Relaxed crystal structures

AlCr2VO6 (R3), relaxed in r2SCAN:
{"group": "R3", "cell": {"a": 4.926, "c": 13.538}, "sites": [["Cr", "3a", 0, 0, 0.348], ["Cr", "3a", 0, 0, 0.653], ["Al", "3a", 0, 0, 0.1489], ["V", "3a", 0, 0, 0.8518], ["O", "9b", 0.2948, -0.0083, 0.2483], ["O", "9b", 0.6798, -0.0149, 0.7511]]}

AlCr3O6 (R3), relaxed in r2SCAN:
{"group": "R3", "cell": {"a": 4.912, "c": 13.443}, "sites": [["Cr", "3a", 0, 0, 0.348], ["Cr", "3a", 0, 0, 0.6529], ["Al", "3a", 0, 0, 0.1496], ["Cr", "3a", 0, 0, 0.8483], ["O", "9b", 0.2969, -0.0057, 0.2475], ["O", "9b", 0.6807, -0.0149, 0.7513]]}

Cr2VBO6 (Pnma), relaxed in r2SCAN:
{"group": "Pbnm", "cell": {"a": 4.43, "b": 9.987, "c": 8.424}, "sites": [["Cr", "8d", 0.9881, 0.6308, 0.4316], ["V", "4c", 0.9625, 0.9052, 0.25], ["B", "4c", 0.4102, 0.7186, 0.25], ["O", "4c", 0.7348, 0.7188, 0.25], ["O", "4c", 0.2693, 0.5828, 0.25], ["O", "8d", 0.2668, 0.7876, 0.1096], ["O", "8d", 0.7304, 0.9655, 0.08]]}

VCo3Si6 (P-4c2), relaxed in r2SCAN:
{"group": "P-4c2", "cell": {"a": 5.594, "c": 7.88}, "sites": [["V", "2b", 0.5, 0.5, 0.25], ["Co", "2c", 0, 0, 0], ["Co", "4i", 0, 0.5, 0.1538], ["Si", "4e", 0.1647, 0.1647, 0.25], ["Si", "8j", 0.3444, 0.1888, 0.5787]]}

Cr2VBO6 (Pna21), relaxed in r2SCAN:
{"group": "Pna2_1", "cell": {"a": 9.897, "b": 4.437, "c": 8.435}, "sites": [["V", "4a", 0.6233, 0.9871, 0.436], ["Cr", "4a", 0.6283, 0.9904, 0.0754], ["Cr", "4a", 0.9037, 0.9781, 0.2545], ["B", "4a", 0.7202, 0.4182, 0.2543], ["O", "4a", 0.7235, 0.7422, 0.2516], ["O", "4a", 0.5804, 0.2821, 0.2541], ["O", "4a", 0.7866, 0.2714, 0.1131], ["O", "4a", 0.7875, 0.2722, 0.3941], ["O", "4a", 0.9711, 0.7423, 0.0897], ["O", "4a", 0.9649, 0.7273, 0.4192]]}

CoAl2VO6 (R3), relaxed in r2SCAN:
{"group": "R3", "cell": {"a": 4.898, "c": 13.249}, "sites": [["Co", "3a", 0, 0, 0.354], ["V", "3a", 0, 0, 0.1463], ["Al", "3a", 0, 0, 0.6431], ["Al", "3a", 0, 0, 0.8505], ["O", "9b", 0.3211, -0.0037, 0.2445], ["O", "9b", 0.694, -0.0265, 0.7483]]}

Cr2VBO6 (P21/c), relaxed in r2SCAN:
{"group": "P2_1/a", "cell": {"a": 9.885, "b": 4.44, "c": 8.446, "beta": 89.83}, "sites": [["V", "4e", 0.6243, 0.9811, 0.4295], ["Cr", "4e", 0.6279, 0.9977, 0.0689], ["Cr", "4e", 0.9038, 0.9788, 0.2456], ["B", "4e", 0.7205, 0.4191, 0.2476], ["O", "4e", 0.7237, 0.7428, 0.2445], ["O", "4e", 0.5806, 0.2829, 0.2483], ["O", "4e", 0.7887, 0.2688, 0.1085], ["O", "4e", 0.786, 0.2768, 0.3892], ["O", "4e", 0.9683, 0.7341, 0.0809], ["O", "4e", 0.9675, 0.7336, 0.4096]]}

Cr2VBO6 (P-1), relaxed in r2SCAN:
{"group": "P-1", "cell": {"a": 9.935, "b": 4.436, "c": 8.431, "alpha": 89.6, "beta": 89.99, "gamma": 89.56}, "sites": [["V", "2i", 0.6216, 0.9801, 0.4284], ["Cr", "2i", 0.1321, 0.5091, 0.4327], ["Cr", "2i", 0.6278, 0.9936, 0.07], ["Cr", "2i", 0.1315, 0.5085, 0.0677], ["V", "2i", 0.905, 0.9631, 0.2493], ["Cr", "2i", 0.4037, 0.5216, 0.2456], ["B", "2i", 0.7187, 0.4134, 0.249], ["B", "2i", 0.2206, 0.0841, 0.2493], ["O", "2i", 0.7198, 0.7355, 0.2469], ["O", "2i", 0.2227, 0.7579, 0.2491], ["O", "2i", 0.5791, 0.2785, 0.2481], ["O", "2i", 0.0841, 0.2257, 0.25], ["O", "2i", 0.7866, 0.2671, 0.1093], ["O", "2i", 0.2895, 0.229, 0.1091], ["O", "2i", 0.7858, 0.2677, 0.3894], ["O", "2i", 0.2883, 0.2265, 0.3907], ["O", "2i", 0.9658, 0.7297, 0.0801], ["O", "2i", 0.468, 0.7662, 0.0808], ["O", "2i", 0.9661, 0.731, 0.4199], ["O", "2i", 0.4669, 0.7639, 0.4102]]}
